Relaxed point defects in Sc9Co4GeGa2 (P4/mmm)

Each is one defect in a periodic cell, named by the atoms that it adds and removes. Nearby atoms may have rearranged, and its site needn't be the most stable one. Unless it was free, the lattice is the bulk crystal's, which may come from another functional.

One Sc vacancy (Co20Ga10Ge5Sc44, net moment 20.4 μB), relaxed in r2SCAN:
79
Lattice="-4.4823 -8.9646 0 -8.9646 4.4823 0 4.4823 -22.4114 -14.2646" pbc="T T T"
Sc -0.065 -22.467 -14.261
Sc -4.484 -20.134 -12.16
Sc -6.683 -17.926 -12.163
Sc -2.278 -17.929 -12.159
Sc -4.479 -15.723 -12.158
Sc -6.723 -22.414 -12.078
Sc 0 -20.167 -12.084
Sc -2.246 -26.895 -12.038
Sc 0.001 -24.661 -12.037
Sc -4.484 -24.648 -12.036
Sc -2.238 -22.413 -12.039
Co -4.481 -22.375 -10.606
Co 0.038 -22.41 -10.626
Co -4.484 -17.928 -10.604
Co -0.038 -17.931 -10.606
Co -4.481 -13.483 -10.605
Co -6.701 -20.156 -10.525
Co -2.255 -20.15 -10.527
Co -6.71 -15.709 -10.526
Co -2.262 -15.702 -10.518
Co -2.24 -24.654 -10.444
Sc -2.231 -22.406 -8.969
Sc -4.481 -20.173 -9.012
Sc -6.732 -17.928 -9.015
Sc -2.241 -17.93 -9.009
Sc -8.967 -15.692 -8.991
Sc -4.486 -15.683 -9.008
Sc -0.005 -15.684 -8.963
Sc -6.729 -13.455 -8.965
Sc -2.239 -13.445 -8.983
Sc -4.472 -11.206 -8.968
Ga -4.496 -17.931 -7.159
Ga -6.734 -15.707 -7.133
Ga -2.255 -15.693 -7.132
Ga -8.978 -13.463 -7.132
Ga -4.482 -13.447 -7.132
Ga 0.013 -13.431 -7.132
Ga -6.709 -11.201 -7.133
Ga -2.23 -11.187 -7.132
Ga 2.241 -11.206 -7.132
Ga -4.468 -8.962 -7.105
Sc -4.492 -15.687 -5.297
Sc -6.726 -13.449 -5.282
Sc -2.235 -13.439 -5.299
Sc -8.959 -11.209 -5.302
Sc -4.479 -11.211 -5.256
Sc 0.003 -11.201 -5.274
Sc -6.724 -8.963 -5.256
Sc -4.483 -6.721 -5.253
Sc -6.733 -4.488 -5.295
Sc -2.233 -8.966 -5.249
Co -6.724 -2.24 -3.82
Co -4.483 -13.411 -3.66
Co -6.702 -11.191 -3.747
Co -2.254 -11.185 -3.739
Co -8.926 -8.963 -3.658
Co -4.481 -8.966 -3.661
Co -6.71 -6.744 -3.738
Co -2.263 -6.738 -3.74
Co -4.483 -4.519 -3.658
Co -9.002 -4.484 -3.639
Sc -8.964 -6.727 -2.181
Sc -6.727 -4.48 -2.226
Sc -2.242 -4.48 -2.187
Sc -8.966 -2.232 -2.228
Sc -4.48 -2.245 -2.229
Sc -6.719 0.001 -2.226
Sc -4.486 -11.17 -2.106
Sc -6.687 -8.964 -2.105
Sc -2.281 -8.967 -2.102
Sc -4.481 -6.76 -2.104
Ge -6.805 -6.618 0
Sc -8.9 -4.427 -0.004
Sc -4.531 -4.417 -0.001
Ge -2.346 -2.325 0.001
Ge -11.101 -2.157 -0.001
Ge -6.723 -2.241 0
Sc -8.916 -0.065 0.001
Ge -6.642 2.136 0
